Relaxed structures: Pm-3m YPt3(111) on P-3m1 SrMg2As2(0001)

4 cells of YPt3(111) on 7 of SrMg2As2(0001), with [01-1] along [5-4-10]; the film is strained by +0.7% and +0.7% in the plane and −0.4% along its normal. The learned potential PET-MAD placed the film on the substrate, for up to three pairs of terminations. DFT then relaxed up to 6 Å on each side of the interface, with the rest of the substrate held and the rest of the film rigid, and the same atoms of each slab alone.

The interface (42 As, 42 Mg, 60 Pt, 21 Sr and 20 Y atoms), relaxed in r2SCAN+rVV10:
185
Lattice="-2.201 11.4367 0 -8.804 -7.6245 0 0 0 46.08" pbc="T T F"
Mg -8.808 -2.538 6.978
Mg -4.406 -2.538 6.978
Mg -6.607 1.274 6.978
Mg -2.205 1.274 6.978
Mg -8.808 5.087 6.978
Mg -4.406 5.087 6.978
Mg -2.205 8.899 6.978
As -8.807 -5.081 7.564
As -6.606 -1.269 7.564
As -2.204 -1.269 7.564
As -8.807 2.544 7.564
As -4.405 2.544 7.564
As -6.606 6.356 7.564
As -2.204 6.356 7.564
Sr -8.803 -7.62 9.575
Sr -6.602 -3.808 9.575
Sr -8.803 0.004 9.575
Sr -4.401 0.004 9.575
Sr -6.602 3.816 9.575
Sr -2.2 3.816 9.575
Sr -4.401 7.629 9.575
As -8.804 -2.542 11.494
As -4.402 -2.541 11.494
As -6.603 1.271 11.494
As -2.201 1.271 11.494
As -8.804 5.083 11.494
As -4.402 5.083 11.494
As -2.201 8.895 11.494
Mg -8.804 -5.083 12.3
Mg -6.603 -1.271 12.3
Mg -2.201 -1.271 12.3
Mg -8.804 2.542 12.3
Mg -4.402 2.541 12.3
Mg -6.603 6.354 12.3
Mg -2.201 6.354 12.3
Mg -8.804 -2.542 14.199
Mg -4.402 -2.541 14.199
Mg -6.603 1.271 14.199
Mg -2.201 1.271 14.199
Mg -8.804 5.083 14.199
Mg -4.402 5.083 14.199
Mg -2.201 8.895 14.199
As -8.804 -5.083 15.005
As -6.603 -1.271 15.005
As -2.201 -1.271 15.005
As -8.804 2.542 15.005
As -4.402 2.541 15.005
As -6.603 6.354 15.005
As -2.201 6.354 15.005
Sr -6.603 -3.812 16.944
Sr -8.804 0 16.944
Sr -4.402 0 16.944
Sr 0 0 16.944
Sr -6.603 3.812 16.944
Sr -2.201 3.812 16.944
Sr -4.402 7.625 16.944
As -8.804 -2.542 18.883
As -4.402 -2.541 18.883
As -6.603 1.271 18.883
As -2.201 1.271 18.883
As -8.804 5.083 18.883
As -4.402 5.083 18.883
As -2.201 8.895 18.883
Mg -8.804 -5.083 19.689
Mg -6.603 -1.271 19.689
Mg -2.201 -1.271 19.689
Mg -8.804 2.542 19.689
Mg -4.402 2.541 19.689
Mg -6.603 6.354 19.689
Mg -2.201 6.354 19.689
Mg -8.804 -2.542 21.588
Mg -4.402 -2.541 21.588
Mg -6.603 1.271 21.588
Mg -2.201 1.271 21.588
Mg -8.804 5.083 21.588
Mg -4.402 5.083 21.588
Mg -2.201 8.895 21.588
As -8.804 -5.083 22.381
As -2.205 -1.304 22.399
As -6.601 -1.225 22.389
As -8.764 2.516 22.39
As -4.443 2.52 22.39
As -6.571 6.366 22.4
As -2.227 6.374 22.399
Sr -6.511 -3.688 24.218
Sr -10.941 3.671 24.218
Sr -2.353 3.829 24.218
Sr -4.326 -0.076 24.317
Sr -8.907 -0.03 24.318
Sr -6.573 3.917 24.32
Sr -4.401 7.627 24.815
As -8.942 -2.586 25.932
As -2.097 1.167 25.93
As -8.766 5.228 25.93
Mg -8.805 -5.087 26.273
As -4.538 -2.289 26.459
As -4.543 4.844 26.463
As -1.908 8.891 26.465
Mg -7.045 -1.853 27.426
Mg -3.666 2.456 27.429
Mg -9.076 3.219 27.422
Mg -1.355 -0.785 27.52
Mg -2.196 5.409 27.514
Mg -7.432 6.842 27.518
As -6.6 1.278 27.881
Y -4.38 -1.303 29.338
Y -9.939 0.64 29.345
Y -5.478 4.486 29.342
Y -8.794 -5.076 29.602
Pt -6.597 -3.237 29.636
Pt -9.303 -2.215 29.592
Pt -7.17 -0.391 29.59
Pt -2.22 0.681 29.594
Pt -4.868 1.616 29.596
Pt -7.757 2.61 29.597
Pt -10.502 3.535 29.632
Pt -2.682 3.541 29.633
Pt -8.264 5.374 29.593
Pt -3.317 6.414 29.689
Pt -5.985 7.301 29.689
Pt -3.889 9.175 29.685
Y -5.486 -4.465 31.941
Pt -3.334 -2.488 31.948
Pt -6.03 -1.561 31.902
Pt -8.779 -0.582 31.897
Y -1.122 -0.616 31.939
Pt -3.89 0.318 31.892
Pt -9.346 2.207 31.902
Pt -4.418 3.196 31.897
Pt -7.117 4.11 31.896
Y -2.17 5.116 31.943
Pt -4.955 5.986 31.946
Pt -2.692 7.972 31.948
Pt -7.71 -6.35 31.956
Pt -8.236 -3.502 31.952
Y -6.595 1.284 31.952
Pt -1.636 2.252 31.955
Pt -7.146 -4.757 34.273
Pt -4.945 -2.851 34.273
Y -7.697 -1.898 34.273
Pt -2.744 -0.944 34.273
Pt -5.496 0.009 34.273
Pt -8.247 0.962 34.273
Pt -0.543 0.962 34.273
Y -3.295 1.915 34.273
Pt -6.046 2.868 34.273
Y -8.797 3.821 34.273
Pt -1.094 3.821 34.273
Pt -3.845 4.774 34.273
Pt -6.596 5.727 34.273
Pt -1.644 6.68 34.273
Y -4.395 7.633 34.273
Pt -2.194 9.539 34.273
Y -8.799 -5.074 36.604
Pt -6.582 -3.186 36.608
Pt -9.372 -2.219 36.608
Y -4.397 -1.262 36.604
Pt -7.141 -0.285 36.608
Y -9.9 0.645 36.604
Pt -2.18 0.626 36.608
Pt -4.97 1.593 36.608
Pt -7.683 2.532 36.608
Pt -10.473 3.499 36.608
Pt -2.739 3.527 36.608
Y -5.498 4.457 36.604
Pt -8.242 5.433 36.608
Pt -3.281 6.344 36.608
Pt -6.071 7.312 36.608
Pt -3.84 9.245 36.608
Pt -7.711 -6.333 38.899
Pt -8.254 -3.497 38.9
Pt -3.309 -2.521 38.899
Pt -6.035 -1.577 38.9
Pt -8.811 -0.615 38.899
Pt -3.852 0.315 38.9
Pt -9.355 2.221 38.9
Pt -1.633 2.235 38.9
Pt -4.409 3.197 38.899
Pt -7.136 4.141 38.9
Pt -4.953 6.033 38.9
Pt -2.734 7.953 38.9
Y -5.501 -4.44 39.107
Y -1.099 -0.628 39.107
Y -6.601 1.278 39.107
Y -2.199 5.091 39.107

The strained slab of Pm-3m YPt3(111) alone (60 Pt and 20 Y atoms), relaxed in r2SCAN+rVV10:
80
Lattice="-2.201 11.4367 0 -8.804 -7.6245 0 0 0 23.04" pbc="T T F"
Y -8.799 -5.084 6.719
Y -4.397 -1.272 6.719
Y -9.9 0.635 6.719
Y -5.498 4.447 6.719
Pt -6.592 -3.183 6.913
Pt -9.357 -2.226 6.914
Pt -7.143 -0.302 6.911
Pt -2.19 0.629 6.913
Pt -4.955 1.586 6.914
Pt -7.693 2.535 6.913
Pt -10.457 3.492 6.914
Pt -2.741 3.51 6.911
Pt -8.243 5.416 6.911
Pt -3.291 6.347 6.913
Pt -6.055 7.305 6.914
Pt -3.841 9.228 6.911
Pt -7.709 -6.334 9.182
Y -5.495 -4.442 9.187
Pt -8.254 -3.511 9.178
Pt -3.307 -2.522 9.182
Pt -6.026 -1.581 9.182
Pt -8.81 -0.616 9.182
Y -1.093 -0.63 9.187
Pt -3.852 0.301 9.178
Y -6.595 1.276 9.187
Pt -9.354 2.207 9.178
Pt -1.624 2.232 9.182
Pt -4.408 3.196 9.182
Pt -7.126 4.138 9.182
Y -2.193 5.088 9.186
Pt -4.952 6.019 9.178
Pt -2.724 7.95 9.182
Pt -7.144 -4.757 11.521
Pt -4.943 -2.851 11.521
Y -7.694 -1.898 11.521
Pt -2.742 -0.945 11.521
Pt -5.493 0.008 11.521
Pt -8.245 0.961 11.521
Pt -0.541 0.961 11.521
Y -3.292 1.914 11.521
Pt -6.044 2.867 11.521
Y -8.795 3.82 11.521
Pt -1.091 3.82 11.521
Pt -3.843 4.773 11.521
Pt -6.594 5.726 11.521
Pt -1.642 6.679 11.521
Y -4.393 7.633 11.521
Pt -2.192 9.539 11.521
Y -8.797 -5.074 13.851
Pt -6.58 -3.187 13.855
Pt -9.37 -2.219 13.855
Y -4.395 -1.262 13.851
Pt -7.139 -0.286 13.855
Y -9.897 0.644 13.851
Pt -2.178 0.626 13.855
Pt -4.968 1.593 13.855
Pt -7.681 2.532 13.855
Pt -10.471 3.499 13.855
Pt -2.737 3.526 13.855
Y -5.495 4.456 13.851
Pt -8.24 5.432 13.855
Pt -3.279 6.344 13.855
Pt -6.069 7.311 13.855
Pt -3.838 9.245 13.855
Pt -7.708 -6.334 16.146
Pt -8.252 -3.498 16.148
Pt -3.306 -2.522 16.146
Pt -6.033 -1.578 16.148
Pt -8.809 -0.615 16.146
Pt -3.85 0.315 16.148
Pt -9.353 2.221 16.148
Pt -1.631 2.234 16.148
Pt -4.407 3.197 16.146
Pt -7.134 4.141 16.148
Pt -4.951 6.033 16.148
Pt -2.732 7.953 16.148
Y -5.499 -4.44 16.355
Y -1.097 -0.628 16.355
Y -6.599 1.278 16.355
Y -2.197 5.09 16.355
